Relaxed structures from a DFT study of an O vacancy near the interface of amorphous Al2O3 on amorphous InGaZnO4

They can include metastable forms and reference structures, such as a clean host or a free molecule. Learned potentials proposed many of the starting structures, and made any amorphous part.

A periodic cell (Al52Ga20In20O157Zn20, charge +1, net moment 1 μB), relaxed in r2SCAN:
269
Lattice="11 0 0 0 11 0 0 0 25.6374" pbc="T T T"
O 7.574 9.489 0.225
O 0.279 9.922 0.242
Ga 8.303 3.755 0.317
In 2.577 3.952 0.507
Zn 6.947 0.26 0.68
Zn 3.552 0.547 0.682
O 5.708 7.194 0.66
In 9.412 9.092 1.048
Ga 5.697 5.307 1.074
O 8.977 5.327 1.102
In 3.582 7.519 1.078
O 1.395 7.726 1.138
O 5.851 3.234 1.176
In 10.957 6.145 1.169
O 3.844 5.39 1.331
O 9.089 2.66 1.611
Zn 10.992 2.897 1.643
O 3.343 9.831 1.618
O 0.417 0.972 1.747
O 3.091 2.2 1.66
Zn 1.466 9.65 1.839
O 0.942 4.471 2.183
O 5.833 0.29 2.363
O 9.644 7.546 2.529
O 8.797 10.603 2.465
Ga 5.793 2.123 2.572
O 6.399 5.557 2.864
Zn 8.456 5.81 2.956
Ga 10.37 0.307 3.087
O 4.305 7.705 3.086
Ga 2.842 2.022 3.454
Zn 8.861 2.878 3.509
O 0.401 9.73 3.498
In 4.269 9.888 3.508
O 1.047 6.705 3.706
O 7.157 2.111 3.827
O 4.596 2.692 3.897
Zn 4.98 4.703 3.958
Ga 1.337 4.866 3.982
Ga 10.736 7.978 3.961
In 7.378 10.925 4.119
O 2.918 0.379 4.236
Zn 2.871 7.111 4.238
O 9.382 4.546 4.263
In 6.046 7.325 4.271
O 1.624 3.008 4.367
O 10.109 1.463 4.496
O 6.027 9.39 4.478
O 3.207 5.187 4.588
O 7.939 6.885 4.986
Zn 1.582 10.169 5.043
O 2.94 8.819 5.11
Ga 5.742 2.442 5.483
O 6.179 4.256 5.525
O 8.759 10.069 5.482
Zn 0.133 2.956 5.665
O 10.654 8.127 5.761
O 6.601 0.91 5.934
O 0.864 4.918 5.926
In 8.3 4.983 5.961
O 5.066 6.818 6.106
In 2.806 4.082 6.423
In 9.784 0.539 6.486
O 4.17 2.377 6.598
In 8.668 8.23 6.562
Zn 0.282 6.55 6.735
O 0.849 10.745 6.757
In 3.875 8.28 6.896
Zn 2.757 0.945 7.001
O 9.742 2.625 7.041
O 1.521 2.538 7.177
O 4.157 10.392 7.238
Zn 5.681 5.374 7.311
O 9.397 6.304 7.393
O 1.742 7.694 7.616
In 6.387 10.807 7.631
O 7.439 4.398 7.784
O 7.041 8.797 7.765
Ga 0.838 9.311 7.947
O 8.448 0.404 8.141
O 4.041 4.519 8.113
In 8.084 2.533 8.528
Ga 4.423 2.661 8.553
O 10.137 9.051 8.64
O 6.08 1.833 8.665
In 0.227 3.043 8.775
Zn 8.52 5.503 9.021
O 4.173 8.317 9.014
O 3.319 1.137 9.062
Ga 3.886 10.234 9.116
O 5.964 6.108 9.22
O 1.992 9.748 9.427
O 10.944 1.113 9.53
Zn 2.265 7.544 9.553
In 6.277 8.139 9.601
O 9.431 3.798 9.663
O 5.692 10.34 9.77
O 1.677 3.89 9.998
In 9.366 10.909 9.991
Zn 1.653 0.554 10.079
Ga 4.668 5.201 10.137
Ga 9.989 7.886 10.129
O 8.312 7.062 10.224
O 4.525 3.351 10.388
O 0.495 6.9 10.363
Zn 6.11 1.172 10.572
O 8.054 1.47 10.591
O 3.249 6.354 10.711
Ga 2.86 3.01 11.192
O 9.758 9.349 11.294
In 1.12 5.278 11.58
O 2.204 1.381 11.697
In 9.191 2.797 11.735
O 5.511 5.761 11.96
Zn 7.59 6.233 11.955
Ga 4.325 7.173 12.016
O 5.633 8.52 12.028
O 5.2 1.151 12.255
O 10.978 3.594 12.277
O 8.163 4.503 12.408
O 2.803 4.252 12.531
Zn 4.881 10.305 12.581
O 10.124 1.007 12.746
Ga 0.931 1.287 13.018
O 8.233 7.79 13.147
Ga 9.775 8.964 13.095
Zn 4.371 4.695 13.432
O 3.243 7.5 13.404
O 0.536 8.315 13.415
Ga 2.279 9.182 13.358
O 0.483 5.628 13.588
Ga 5.97 1.95 13.696
O 7.813 2.138 13.743
Ga 6.653 8.443 13.787
O 1.54 10.795 13.944
O 5.902 3.758 14.017
Al 0.059 3.989 14.077
Al 7.759 4.034 14.058
O 6.256 10.202 14.105
O 0.989 2.5 14.345
Al 0.612 6.989 14.61
O 9.467 9.926 14.601
In 9.339 1.055 14.793
O 9.427 3.778 14.85
O 7.455 5.587 15.007
O 3.113 9.244 15.127
O 4.133 5.714 15.247
O 5.711 7.621 15.224
Al 3.65 7.527 15.317
O 5.332 1.436 15.398
O 1.984 6.776 15.648
O 10.194 7.244 15.603
Al 1.964 10.457 15.703
Al 6.205 10.93 15.723
O 3.091 3.421 15.809
Al 5.822 5.71 15.814
O 0.675 4.286 16.028
Al 8.63 6.492 16.043
Al 1.417 2.536 16.084
Al 2.448 5.063 16.051
Al 9.825 8.982 16.075
O 7.853 0.303 16.245
O 2.274 1.027 16.326
O 8.174 8.249 16.347
Al 4.602 2.763 16.414
O 0.461 9.687 16.379
O 10.541 1.88 16.481
Al 9.798 3.568 16.671
O 5.736 4.123 16.758
O 5.525 9.742 16.814
Al 6.517 8.224 16.955
O 8.059 2.811 17.241
O 8.915 5.146 17.18
O 3.941 7.658 17.28
O 6.645 6.399 17.357
Al 7.269 4.329 17.623
O 2.721 10.168 17.684
Al 7.903 1.158 17.794
O 2.507 5.233 17.823
O 4.3 1.962 17.941
Al 4.176 9.305 17.857
O 1.541 2.61 18.058
Al 0.975 9.597 18.095
Al 2.638 1.078 18.161
Al 2.729 6.88 18.349
O 10.314 3.526 18.491
O 6.479 0.536 18.643
Al 10.887 1.805 18.648
Al 1.16 4.324 18.648
O 1.369 7.957 18.556
O 10.18 9.108 18.562
O 6.749 8.501 18.726
O 0.877 0.227 18.831
O 9.325 0.83 18.774
O 0.117 5.759 18.887
Al 9.458 5.054 19.218
Al 7.204 6.786 19.158
O 7.464 4.753 19.329
O 8.942 6.839 19.326
Al 10.691 7.447 19.279
Al 5.121 1.523 19.481
O 4.546 9.346 19.634
Al 9.473 10.313 19.669
Al 6.377 9.973 19.801
O 3.338 0.897 19.892
O 3.458 6.744 19.951
O 1.883 4.26 20.346
O 0.451 1.936 20.448
O 5.946 6.393 20.355
O 5.995 2.808 20.461
O 7.987 10.187 20.521
Al 0.973 0.217 20.726
Al 6.152 4.629 20.798
Al 4.845 7.77 20.752
O 2.063 9.77 20.849
O 5.565 0.357 20.881
O 9.774 4.716 20.945
O 0.108 7.487 21.005
Al 3.755 10.479 20.956
Al 2.953 5.486 21.075
O 10.445 10.384 21.09
Al 1.302 3.014 21.483
O 6.199 8.786 21.463
O 4.38 4.58 21.643
Al 6.601 1.664 21.829
Al 0.058 5.793 21.821
Al 1.661 8.187 21.779
O 3.613 8.257 22.012
Al 7.588 9.623 22.148
O 1.827 6.295 22.167
O 8.268 2.349 22.258
O 7.191 4.864 22.305
Al 8.875 4.203 22.396
O 1.001 0.486 22.539
O 2.695 2.469 22.505
O 0.443 3.992 22.643
O 3.867 10.943 22.766
Al 4.145 3.38 22.927
Al 10.608 10.255 22.88
O 6.982 0.11 23.014
O 9.061 9.088 22.998
O 5.612 2.407 23.135
O 9.784 5.949 23.094
Al 2.471 0.867 23.315
O 0.768 8.871 23.28
O 5.027 6.447 23.607
Al 4.147 7.918 23.639
Al 6.583 5.768 23.714
Al 9.281 7.471 23.769
Al 5.348 10.838 23.752
Al 8.712 1.735 23.879
O 10.003 0.541 24.196
O 9.32 3.55 24.212
O 7.582 7.174 24.199
Al 0.107 3.947 24.339
O 5.361 9.131 24.256
O 4.061 3.485 24.696
O 2.833 8.06 24.773
O 2.151 0.542 24.975
Al 5.717 2.654 25.026
Al 1.048 8.403 25.016
O 6.699 4.615 25.1
O 5.201 0.819 25.241
O 7.507 1.962 25.186
O 1.004 5.162 25.22
O 10.272 7.67 25.233
Al 6.56 8.23 25.206
O 0.594 2.587 25.352
Al 0.446 0.754 25.509

A periodic cell (Al52Ga20In20O157Zn20, charge +1, net moment 1 μB), relaxed in r2SCAN:
269
Lattice="11 0 0 0 11 0 0 0 25.6374" pbc="T T T"
O 7.586 9.492 0.241
Ga 8.298 3.741 0.328
O 0.281 9.925 0.253
In 2.579 3.952 0.523
Zn 6.926 0.255 0.673
Zn 3.556 0.543 0.684
O 5.713 7.193 0.656
Ga 5.706 5.309 1.086
O 8.99 5.311 1.093
In 3.591 7.522 1.085
O 1.403 7.725 1.134
In 9.421 9.092 1.077
O 5.871 3.229 1.187
In 10.966 6.139 1.159
O 3.852 5.393 1.338
O 9.078 2.645 1.626
O 3.361 9.823 1.618
O 3.104 2.195 1.66
Zn 10.982 2.89 1.655
O 0.418 0.969 1.766
Zn 1.484 9.648 1.838
O 0.948 4.461 2.176
O 5.842 0.282 2.355
O 9.672 7.52 2.531
O 8.835 10.566 2.538
Ga 5.824 2.107 2.579
O 6.426 5.557 2.869
Zn 8.479 5.783 2.953
Ga 10.409 0.295 3.136
O 4.356 7.708 3.087
Ga 2.877 2.009 3.456
Zn 8.885 2.84 3.536
O 0.438 9.709 3.502
In 4.319 9.887 3.501
O 1.105 6.692 3.689
O 7.175 2.08 3.85
O 4.628 2.682 3.902
Zn 5.021 4.695 3.972
Ga 1.365 4.853 3.972
Ga 10.78 7.947 3.952
O 2.956 0.367 4.242
Zn 2.926 7.099 4.245
In 7.45 10.919 4.199
O 9.395 4.527 4.256
In 6.099 7.334 4.287
O 1.65 2.993 4.354
O 6.074 9.4 4.487
O 10.123 1.436 4.55
O 3.239 5.17 4.58
O 7.981 6.891 5.02
Zn 1.623 10.135 5.035
O 2.998 8.807 5.114
Ga 5.781 2.423 5.492
O 6.213 4.238 5.534
Zn 0.148 2.91 5.648
O 8.802 10.086 5.612
O 10.711 8.097 5.746
O 0.881 4.89 5.907
O 6.676 0.925 6
In 8.334 4.979 5.964
O 5.094 6.793 6.098
In 2.825 4.06 6.397
O 4.189 2.362 6.582
In 8.754 8.221 6.631
In 9.848 0.509 6.662
Zn 0.334 6.526 6.729
O 0.925 10.719 6.758
In 3.931 8.267 6.904
Zn 2.791 0.909 6.973
O 9.758 2.62 7.066
O 1.549 2.522 7.162
Zn 5.708 5.357 7.306
O 4.217 10.37 7.25
O 9.453 6.252 7.391
O 1.816 7.649 7.603
In 6.465 10.793 7.685
O 7.462 4.394 7.794
O 7.053 8.766 7.767
Ga 0.887 9.261 7.921
O 4.051 4.503 8.111
O 8.492 0.388 8.323
In 8.085 2.53 8.54
Ga 4.42 2.642 8.533
O 10.176 8.91 8.498
O 6.076 1.831 8.657
In 0.253 3.051 8.745
O 3.336 1.119 9.043
Zn 8.549 5.501 9.014
O 4.201 8.296 9.04
Ga 3.913 10.212 9.118
O 5.97 6.093 9.22
O 10.98 1.064 9.361
O 2.013 9.72 9.421
Zn 2.275 7.524 9.555
In 6.304 8.127 9.602
O 9.476 3.817 9.673
O 5.699 10.34 9.811
Zn 1.669 0.555 10.012
O 1.667 3.897 10.014
Ga 4.653 5.186 10.091
Ga 9.996 7.891 10.054
O 8.318 7.055 10.211
In 9.418 0.134 10.323
O 4.518 3.337 10.39
O 0.497 6.897 10.368
Zn 6.052 1.22 10.564
O 7.962 1.646 10.631
O 3.245 6.317 10.717
Ga 2.857 3.016 11.196
O 9.74 9.316 11.244
In 1.114 5.277 11.594
O 2.204 1.375 11.655
In 9.185 2.932 11.709
Zn 7.575 6.275 11.944
O 5.517 5.745 11.963
Ga 4.33 7.153 12.007
O 5.639 8.501 12.05
O 5.206 1.146 12.279
O 0.034 3.519 12.326
O 10.108 0.919 12.358
O 8.215 4.59 12.469
O 2.777 4.213 12.583
Zn 4.902 10.295 12.553
Ga 0.859 1.273 12.89
Ga 9.771 8.953 13.049
O 8.229 7.806 13.159
Ga 2.264 9.177 13.312
Zn 4.403 4.663 13.399
O 3.231 7.498 13.379
O 0.52 8.304 13.396
O 0.373 5.621 13.558
Ga 6.037 1.913 13.699
O 7.893 2.137 13.738
Ga 6.643 8.446 13.801
O 1.496 10.794 13.867
O 5.936 3.725 13.993
Al 0.016 3.972 14.121
Al 7.756 4.062 14.083
O 6.27 10.21 14.115
O 0.608 2.259 14.404
O 9.487 9.985 14.535
Al 0.579 6.974 14.583
In 9.405 1.095 14.817
O 9.383 3.804 14.919
O 7.423 5.609 15.02
O 3.06 9.244 15.1
O 4.119 5.704 15.219
O 5.682 7.627 15.229
Al 3.615 7.527 15.291
O 5.371 1.44 15.404
O 1.962 6.752 15.6
O 10.17 7.265 15.587
Al 1.905 10.465 15.635
O 3.068 3.371 15.735
Al 6.227 10.928 15.739
Al 5.791 5.737 15.82
O 0.719 4.263 15.895
Al 2.454 5.037 15.998
Al 8.614 6.505 16.041
Al 9.792 9.012 16.017
Al 1.359 2.513 16.08
O 7.88 0.309 16.257
O 2.22 1.014 16.302
O 8.147 8.273 16.315
Al 4.587 2.756 16.39
O 0.416 9.717 16.361
O 10.48 1.896 16.599
Al 9.685 3.55 16.734
O 5.695 4.142 16.752
O 5.508 9.746 16.812
Al 6.498 8.232 16.96
O 8.881 5.167 17.198
O 7.997 2.833 17.284
O 3.909 7.661 17.256
O 6.621 6.409 17.37
Al 7.212 4.371 17.645
O 2.7 10.179 17.683
Al 7.886 1.163 17.813
O 2.477 5.226 17.778
Al 4.148 9.308 17.846
O 4.272 1.961 17.918
O 1.524 2.627 18.034
Al 2.611 1.075 18.146
Al 0.951 9.613 18.079
Al 2.7 6.873 18.325
O 10.296 3.555 18.505
O 1.351 7.966 18.522
O 6.452 0.538 18.633
Al 10.86 1.816 18.639
O 10.174 9.128 18.584
Al 1.153 4.33 18.661
O 6.742 8.512 18.726
O 0.858 0.242 18.822
O 9.294 0.852 18.814
O 0.114 5.773 18.89
Al 9.447 5.079 19.233
Al 7.193 6.804 19.179
O 7.444 4.78 19.348
O 8.934 6.859 19.333
Al 10.686 7.467 19.28
Al 5.097 1.534 19.469
O 4.528 9.351 19.625
Al 9.459 10.326 19.684
Al 6.358 9.98 19.803
O 3.319 0.911 19.881
O 3.434 6.744 19.93
O 1.884 4.262 20.344
O 0.447 1.951 20.439
O 5.924 6.408 20.362
O 5.979 2.819 20.451
O 7.968 10.191 20.523
Al 0.961 0.23 20.723
Al 4.82 7.781 20.745
Al 6.134 4.642 20.811
O 2.052 9.781 20.847
O 5.544 0.37 20.872
Al 3.741 10.497 20.947
O 9.764 4.732 20.953
O 0.105 7.498 21.005
Al 2.943 5.497 21.075
O 10.433 10.401 21.101
Al 1.298 3.018 21.487
O 6.177 8.798 21.458
O 4.369 4.591 21.647
Al 6.589 1.673 21.825
Al 0.049 5.805 21.831
Al 1.653 8.198 21.784
O 3.597 8.25 22.011
O 1.816 6.3 22.167
Al 7.574 9.625 22.15
O 8.258 2.355 22.255
O 7.183 4.873 22.31
Al 8.867 4.21 22.404
O 0.996 0.503 22.536
O 2.692 2.477 22.51
O 0.435 3.996 22.644
O 3.857 10.945 22.762
Al 4.138 3.393 22.937
Al 10.601 10.266 22.887
O 6.968 0.116 23.005
O 9.05 9.094 22.999
O 5.606 2.421 23.132
O 9.779 5.959 23.101
Al 2.465 0.874 23.319
O 0.763 8.883 23.284
O 5.022 6.447 23.605
Al 4.147 7.92 23.639
Al 6.578 5.773 23.724
Al 5.338 10.841 23.747
Al 9.277 7.482 23.778
Al 8.711 1.741 23.876
O 9.999 0.543 24.199
O 9.318 3.551 24.21
O 7.579 7.18 24.204
Al 0.106 3.941 24.342
O 5.367 9.135 24.254
O 4.06 3.489 24.705
O 2.836 8.071 24.774
O 2.148 0.543 24.979
Al 5.718 2.662 25.029
Al 1.049 8.41 25.02
O 6.695 4.614 25.104
O 5.196 0.824 25.232
O 7.505 1.962 25.183
O 1.012 5.155 25.214
O 10.272 7.678 25.239
Al 6.566 8.239 25.214
O 0.581 2.583 25.361
Al 0.444 0.754 25.524

A periodic cell (Al52Ga20In20O157Zn20), relaxed in r2SCAN:
269
Lattice="11 0 0 0 11 0 0 0 25.6374" pbc="T T T"
O 7.597 9.492 0.239
Ga 8.301 3.742 0.333
O 0.294 9.928 0.259
In 2.582 3.948 0.516
Zn 6.927 0.254 0.659
Zn 3.576 0.532 0.687
O 5.728 7.19 0.661
Ga 5.71 5.305 1.092
O 8.994 5.309 1.106
In 3.599 7.517 1.076
O 1.409 7.721 1.129
In 9.43 9.091 1.084
O 5.881 3.224 1.187
In 10.971 6.141 1.169
O 3.856 5.391 1.321
O 3.112 2.194 1.644
O 9.079 2.64 1.625
O 3.373 9.798 1.592
Zn 10.979 2.888 1.659
O 0.424 0.971 1.771
Zn 1.498 9.638 1.847
O 0.951 4.453 2.172
O 5.818 0.272 2.317
O 9.679 7.516 2.536
O 8.85 10.555 2.547
Ga 5.829 2.09 2.575
O 6.427 5.54 2.874
Zn 8.484 5.775 2.975
Ga 10.425 0.284 3.144
O 4.363 7.69 3.08
Ga 2.879 1.996 3.439
Zn 8.877 2.819 3.538
O 0.448 9.695 3.505
In 4.339 9.868 3.476
O 1.108 6.683 3.677
O 7.18 2.033 3.84
O 4.63 2.656 3.895
Zn 5.034 4.67 3.995
Ga 1.368 4.84 3.966
Ga 10.785 7.936 3.964
O 2.951 0.331 4.165
Zn 2.933 7.082 4.242
In 7.479 10.898 4.223
O 1.651 2.97 4.345
O 9.382 4.501 4.265
In 6.103 7.313 4.292
O 6.098 9.38 4.451
O 10.117 1.418 4.554
O 3.238 5.15 4.561
O 7.985 6.863 5.021
Zn 1.653 10.127 5.031
O 3.017 8.789 5.108
Ga 5.754 2.378 5.505
O 6.215 4.185 5.537
Zn 0.125 2.897 5.637
O 8.815 10.066 5.643
O 10.707 8.064 5.755
O 0.868 4.864 5.882
O 6.653 0.879 5.997
In 8.318 4.947 5.98
O 5.098 6.767 6.094
In 2.81 4.016 6.372
O 4.155 2.295 6.563
In 9.858 0.492 6.703
Zn 0.325 6.487 6.738
In 8.751 8.192 6.665
O 0.927 10.686 6.745
In 3.931 8.235 6.913
Zn 2.756 0.879 7.022
O 9.722 2.612 7.057
O 1.511 2.497 7.152
O 4.184 10.344 7.254
Zn 5.68 5.35 7.351
O 9.449 6.21 7.396
O 1.819 7.602 7.592
In 6.45 10.756 7.696
O 7.435 4.39 7.809
O 7.046 8.723 7.803
Ga 0.883 9.21 7.895
O 4.023 4.467 8.039
O 8.473 0.373 8.331
In 8.047 2.517 8.548
Ga 4.411 2.641 8.518
O 10.171 8.869 8.476
O 6.054 1.811 8.648
In 0.224 3.042 8.74
Zn 8.518 5.491 9.038
O 4.192 8.268 9.037
O 3.318 1.107 9.066
Ga 3.897 10.175 9.124
O 10.966 1.033 9.304
O 5.955 6.073 9.257
O 1.988 9.698 9.385
Zn 2.301 7.494 9.561
O 9.451 3.79 9.667
In 6.298 8.119 9.683
O 5.694 10.332 9.765
Zn 1.633 0.523 9.995
O 1.647 3.856 10.016
Ga 10.004 7.875 10.058
Ga 4.721 5.176 10.241
O 8.341 7.029 10.236
In 9.404 0.14 10.325
O 0.509 6.878 10.347
O 4.503 3.332 10.353
Zn 6.043 1.141 10.584
O 7.928 1.638 10.637
O 3.249 6.304 10.759
Ga 2.863 3.004 11.173
O 9.754 9.318 11.226
In 1.149 5.278 11.59
O 2.219 1.339 11.67
In 9.148 2.945 11.713
O 5.808 8.295 11.907
O 5.463 5.635 12.022
Zn 7.573 6.345 12.03
Ga 4.362 7.141 12.059
O 5.098 1.238 12.25
O 10.117 0.95 12.273
O 10.998 3.555 12.316
Zn 3.798 10.867 12.268
O 8.167 4.602 12.471
O 2.771 4.156 12.586
Ga 0.818 1.285 12.907
Ga 9.792 8.968 13.041
O 8.231 7.876 13.206
Ga 2.328 9.241 13.229
O 0.56 8.336 13.343
Zn 4.391 4.578 13.45
O 3.254 7.499 13.405
O 0.442 5.631 13.562
Ga 6.05 1.776 13.705
O 7.906 2.111 13.723
Ga 6.581 8.633 13.659
O 1.4 10.828 13.905
O 5.926 3.624 14.023
Al 0.007 4.001 14.108
Al 7.714 4.037 14.079
O 6.41 10.364 14.123
O 0.632 2.319 14.394
Al 0.634 7.023 14.54
O 9.527 10.027 14.521
In 9.377 1.108 14.874
O 9.373 3.819 14.901
O 7.409 5.604 15.009
O 3.017 9.268 15.099
O 4.122 5.721 15.226
O 5.699 7.693 15.184
Al 3.621 7.564 15.264
O 5.379 1.44 15.45
O 10.187 7.29 15.502
O 1.966 6.774 15.618
Al 1.856 10.479 15.612
O 3.062 3.393 15.741
Al 5.79 5.789 15.809
Al 6.265 10.946 15.762
O 0.689 4.279 15.934
Al 2.453 5.065 16.005
Al 8.636 6.526 15.968
Al 9.802 9.022 15.974
Al 1.362 2.53 16.08
O 7.914 0.325 16.316
O 2.204 1.017 16.313
O 8.193 8.276 16.344
Al 4.604 2.786 16.384
O 0.399 9.725 16.396
O 10.49 1.921 16.6
Al 9.73 3.606 16.715
O 5.699 4.178 16.752
O 5.522 9.769 16.819
Al 6.519 8.259 16.924
O 8.902 5.217 17.17
O 8.021 2.876 17.273
O 3.915 7.686 17.251
O 6.613 6.441 17.36
Al 7.231 4.418 17.611
O 2.707 10.203 17.731
Al 7.899 1.219 17.839
O 2.481 5.246 17.786
Al 4.156 9.329 17.836
O 4.269 1.999 17.924
O 1.528 2.646 18.044
Al 2.616 1.092 18.145
Al 0.958 9.633 18.103
Al 2.709 6.899 18.314
O 10.305 3.588 18.504
O 1.358 7.982 18.539
O 6.46 0.579 18.642
Al 10.869 1.847 18.647
O 10.198 9.155 18.648
Al 1.157 4.354 18.661
O 6.753 8.543 18.712
O 0.854 0.268 18.841
O 9.3 0.902 18.847
O 0.121 5.798 18.916
Al 9.451 5.104 19.236
Al 7.202 6.838 19.157
O 7.458 4.803 19.326
Al 10.691 7.494 19.301
O 8.939 6.88 19.354
Al 5.098 1.566 19.467
O 4.541 9.374 19.626
Al 9.469 10.366 19.701
Al 6.367 10.007 19.79
O 3.324 0.941 19.89
O 3.449 6.764 19.922
O 1.897 4.281 20.345
O 5.941 6.432 20.352
O 0.453 1.978 20.453
O 5.992 2.843 20.451
O 7.972 10.217 20.525
Al 0.965 0.256 20.734
Al 4.832 7.803 20.733
Al 6.154 4.666 20.793
O 5.551 0.394 20.874
O 2.056 9.802 20.857
Al 3.748 10.521 20.939
O 9.771 4.742 20.958
O 0.108 7.517 21.028
Al 2.957 5.518 21.066
O 10.431 10.442 21.127
Al 1.317 3.04 21.489
O 6.185 8.814 21.463
O 4.383 4.612 21.641
Al 6.597 1.69 21.819
Al 0.06 5.817 21.832
Al 1.662 8.214 21.788
O 3.607 8.256 22.009
Al 7.584 9.638 22.145
O 1.829 6.312 22.165
O 8.268 2.365 22.256
O 7.193 4.887 22.305
Al 8.876 4.22 22.404
O 2.708 2.494 22.513
O 1.008 0.523 22.55
O 0.45 4.011 22.649
O 3.865 10.954 22.76
Al 4.154 3.413 22.93
Al 10.612 10.282 22.9
O 6.979 0.127 23.006
O 9.056 9.103 23.002
O 5.621 2.441 23.128
O 9.789 5.966 23.106
Al 2.481 0.891 23.324
O 0.773 8.899 23.292
O 5.031 6.45 23.615
Al 4.155 7.922 23.635
Al 6.588 5.776 23.725
Al 5.348 10.84 23.737
Al 9.284 7.49 23.777
Al 8.717 1.746 23.875
O 10.005 0.551 24.209
O 9.325 3.556 24.212
O 7.588 7.182 24.205
Al 0.111 3.947 24.345
O 5.373 9.137 24.257
O 4.07 3.498 24.7
O 2.841 8.065 24.767
O 2.162 0.551 24.983
Al 5.724 2.666 25.025
Al 1.057 8.412 25.023
O 6.703 4.615 25.105
O 5.201 0.83 25.215
O 7.511 1.964 25.18
O 1.014 5.161 25.218
O 10.277 7.683 25.241
Al 6.574 8.239 25.215
O 0.589 2.588 25.363
Al 0.458 0.757 25.531
